Relaxed structures: P-3m1 HfSe2(0001) on C2/m In2Si2O7(110)

6 cells of HfSe2(0001) on 3 of In2Si2O7(110), with [11-20] along [1-1-2]; the film is strained by +4.2% and −0.4% in the plane and −1.3% along its normal. The learned potential PET-MAD placed the film on the substrate, for up to three pairs of terminations. DFT then relaxed up to 6 Å on each side of the interface, with the rest of the substrate held and the rest of the film rigid, and the same atoms of each slab alone.

The interface (24 Hf, 24 In, 84 O, 48 Se and 24 Si atoms), relaxed in r2SCAN+rVV10:
204
Lattice="-5.4384 5.3919 0 -8.674 -5.3919 0 0 0 57.6" pbc="T T F"
O -9.093 -2.755 6.939
O -9.827 2.636 6.939
O -5.123 2.636 6.939
O -11.467 0.377 7.161
O -6.763 0.377 7.161
O -2.059 0.377 7.161
In -12.407 -1.392 7.625
In -7.703 -1.392 7.625
In -2.999 -1.392 7.625
Si -9.989 -3.75 7.878
Si -10.723 1.642 7.878
Si -6.019 1.642 7.878
O -11.091 -2.751 8.632
O -6.386 -2.751 8.632
O -7.121 2.641 8.632
O -9.026 -4.336 9.06
O -9.761 1.056 9.06
O -5.056 1.056 9.06
O -8.363 -1.128 9.585
O -3.659 -1.128 9.585
O -4.393 4.264 9.585
Si -13.943 0.081 10.241
Si -9.239 0.081 10.241
Si -4.534 0.081 10.241
In -11.613 -2.403 10.697
In -6.908 -2.403 10.697
In -7.643 2.989 10.697
O -10.507 -0.567 11.026
O -5.803 -0.567 11.026
O -1.099 -0.567 11.026
O -7.607 -4.342 11.2
O -8.342 1.05 11.2
O -3.638 1.05 11.2
O -10.192 -3.159 12.25
O -5.488 -3.159 12.25
O -8.075 -1.479 12.257
O -3.371 -1.479 12.257
O -6.222 2.233 12.25
O -4.106 3.912 12.257
In -11.611 0.275 12.685
In -6.907 0.275 12.685
In -2.203 0.275 12.685
Si -9.27 -2.14 13.136
Si -4.566 -2.14 13.136
Si -5.3 3.252 13.136
O -10.192 -1.007 13.868
O -5.488 -1.007 13.868
O -6.222 4.385 13.868
O -8.525 -2.998 14.277
O -9.259 2.394 14.277
O -4.555 2.394 14.277
O -12.296 0.402 14.687
O -7.592 0.402 14.687
O -2.888 0.402 14.687
Si -7.78 -3.857 15.419
Si -8.514 1.535 15.419
Si -3.81 1.535 15.419
In -10.877 -0.88 15.87
In -6.173 -0.88 15.87
In -1.469 -0.88 15.87
O -8.974 -4.517 16.298
O -6.857 -2.838 16.305
O -9.708 0.875 16.298
O -5.004 0.875 16.298
O -7.592 2.554 16.305
O -2.888 2.554 16.305
O -9.458 -1.66 17.43
O -4.754 -1.66 17.43
O -12.045 0.02 17.436
O -7.341 0.02 17.436
O -2.637 0.02 17.436
O -5.488 3.732 17.43
In -10.143 -3.618 17.864
In -10.877 1.774 17.864
In -6.173 1.774 17.864
Si -13.24 -0.641 18.315
Si -8.536 -0.641 18.315
Si -3.831 -0.641 18.315
O -8.723 -4.899 19.047
O -9.458 0.493 19.047
O -4.754 0.493 19.047
O -12.495 -1.499 19.457
O -7.79 -1.499 19.457
O -3.086 -1.499 19.457
O -6.123 -3.491 19.866
O -6.857 1.901 19.866
O -2.153 1.901 19.866
Si -7.045 -2.357 20.599
Si -7.78 3.035 20.599
Si -3.076 3.034 20.599
In -10.143 0.619 21.049
In -5.438 0.619 21.049
In -0.734 0.619 21.049
O -8.24 -3.018 21.478
O -10.827 -1.339 21.484
O -6.123 -1.339 21.484
O -8.974 2.374 21.478
O -4.27 2.374 21.478
O -6.857 4.053 21.484
O -13.407 -0.153 22.502
O -8.714 -0.152 22.524
O -4.006 -0.15 22.53
O -11.245 1.477 22.694
O -6.551 1.477 22.694
O -1.846 1.475 22.703
In -9.391 -2.099 23.037
In -4.68 -2.098 23.04
In -5.422 3.299 23.027
Si -12.505 0.804 23.47
Si -7.809 0.813 23.483
Si -3.113 0.825 23.491
O -7.942 -3.4 24.166
O -8.681 1.999 24.187
O -3.996 2.015 24.174
O -11.965 -0.222 24.596
O -7.261 -0.206 24.613
O -2.58 -0.167 24.65
O -9.905 -1.781 25.098
O -5.191 -1.763 25.096
O -5.947 3.655 25.067
Si -11.022 -0.771 25.804
Si -6.306 -0.761 25.804
Si -1.609 -0.745 25.817
In -8.587 -3.129 26.131
In -4.68 2.306 26.14
In -9.338 2.281 26.165
O -10.311 0.499 26.531
O -5.593 0.507 26.54
O -0.871 0.504 26.56
O -11.936 -1.731 26.756
O -7.205 -1.741 26.755
O -7.921 3.66 26.773
Se -7.616 -4.066 29.2
Se -2.787 0.402 29.207
Se -9.277 2.207 29.221
Se -5.47 3.066 29.174
Se -10.289 -1.411 29.259
Se -6.546 -0.498 29.311
Hf -0.613 -0.182 30.672
Hf -10.916 0.691 30.733
Hf -3.281 2.508 30.74
Hf -8.17 -1.97 30.816
Hf -4.407 -1.056 30.779
Hf -7.097 1.602 30.772
Se -12.578 -0.767 32.229
Se -9.823 -3.503 32.273
Se -6 -2.6 32.299
Se -8.763 0.158 32.294
Se -4.937 1.063 32.295
Se -7.649 3.736 32.255
Se -7.668 -4.027 35.369
Se -10.388 -1.332 35.369
Se -6.59 -0.433 35.369
Se -2.792 0.466 35.369
Se -9.309 2.263 35.369
Se -5.511 3.162 35.369
Hf -8.23 -1.918 36.891
Hf -4.432 -1.02 36.891
Hf -0.634 -0.121 36.891
Hf -10.949 0.777 36.891
Hf -7.151 1.676 36.891
Hf -3.353 2.575 36.891
Se -9.866 -3.404 38.413
Se -6.068 -2.505 38.413
Se -12.585 -0.708 38.413
Se -8.787 0.191 38.413
Se -4.989 1.089 38.413
Se -7.709 3.785 38.413
Se -7.668 -4.027 41.48
Se -10.388 -1.332 41.48
Se -6.59 -0.433 41.48
Se -2.792 0.466 41.48
Se -9.309 2.263 41.48
Se -5.511 3.162 41.48
Hf -8.23 -1.918 43.003
Hf -4.432 -1.02 43.003
Hf -0.634 -0.121 43.003
Hf -10.949 0.777 43.003
Hf -7.151 1.676 43.003
Hf -3.353 2.575 43.003
Se -9.866 -3.404 44.524
Se -6.068 -2.505 44.524
Se -12.585 -0.708 44.524
Se -8.787 0.191 44.524
Se -4.989 1.089 44.524
Se -7.709 3.785 44.524
Se -7.698 -3.988 47.618
Se -10.417 -1.292 47.618
Se -6.619 -0.393 47.618
Se -2.821 0.506 47.618
Se -9.338 2.303 47.618
Se -5.541 3.202 47.618
Hf -8.261 -1.866 49.137
Hf -4.463 -0.968 49.137
Hf -0.665 -0.069 49.137
Hf -10.98 0.83 49.137
Hf -7.183 1.728 49.137
Hf -3.385 2.627 49.137
Se -9.906 -3.352 50.657
Se -6.108 -2.453 50.657
Se -12.625 -0.656 50.657
Se -8.828 0.243 50.657
Se -5.03 1.142 50.657
Se -7.749 3.838 50.657

The strained slab of P-3m1 HfSe2(0001) alone (24 Hf and 48 Se atoms), relaxed in r2SCAN+rVV10:
72
Lattice="-5.4384 5.3919 0 -8.674 -5.3919 0 0 0 34.56" pbc="T T F"
Se -7.625 -4.108 6.554
Se -10.344 -1.413 6.553
Se -6.546 -0.514 6.553
Se -2.749 0.384 6.553
Se -9.266 2.181 6.553
Se -5.468 3.081 6.553
Hf -8.188 -1.997 8.08
Hf -4.389 -1.098 8.08
Hf -0.592 -0.2 8.081
Hf -10.906 0.7 8.081
Hf -7.109 1.597 8.08
Hf -3.311 2.497 8.08
Se -9.826 -3.48 9.607
Se -6.029 -2.582 9.607
Se -12.546 -0.784 9.607
Se -8.747 0.115 9.607
Se -4.95 1.012 9.607
Se -7.67 3.709 9.607
Se -7.671 -4.047 12.707
Se -10.39 -1.351 12.707
Se -6.592 -0.452 12.707
Se -2.794 0.446 12.707
Se -9.311 2.244 12.707
Se -5.514 3.142 12.707
Hf -8.232 -1.938 14.23
Hf -4.434 -1.039 14.23
Hf -0.637 -0.141 14.23
Hf -10.951 0.758 14.23
Hf -7.153 1.657 14.23
Hf -3.356 2.555 14.23
Se -9.868 -3.423 15.751
Se -6.07 -2.525 15.751
Se -12.587 -0.727 15.751
Se -8.79 0.171 15.751
Se -4.992 1.07 15.751
Se -7.711 3.766 15.751
Se -7.671 -4.047 18.819
Se -10.39 -1.351 18.819
Se -6.592 -0.452 18.819
Se -2.794 0.446 18.819
Se -9.311 2.244 18.819
Se -5.514 3.142 18.819
Hf -8.232 -1.938 20.341
Hf -4.434 -1.039 20.341
Hf -0.637 -0.141 20.341
Hf -10.951 0.758 20.341
Hf -7.153 1.657 20.341
Hf -3.356 2.555 20.341
Se -9.868 -3.423 21.863
Se -6.07 -2.525 21.863
Se -12.587 -0.727 21.863
Se -8.79 0.171 21.863
Se -4.992 1.07 21.863
Se -7.711 3.766 21.863
Se -7.7 -4.007 24.956
Se -10.419 -1.311 24.956
Se -6.621 -0.412 24.956
Se -2.824 0.486 24.956
Se -9.341 2.284 24.956
Se -5.543 3.182 24.956
Hf -8.263 -1.886 26.475
Hf -4.466 -0.987 26.475
Hf -0.668 -0.088 26.475
Hf -10.982 0.81 26.475
Hf -7.185 1.709 26.475
Hf -3.387 2.608 26.475
Se -9.909 -3.371 27.996
Se -6.111 -2.472 27.996
Se -12.628 -0.675 27.996
Se -8.83 0.224 27.996
Se -5.032 1.122 27.996
Se -7.751 3.818 27.996
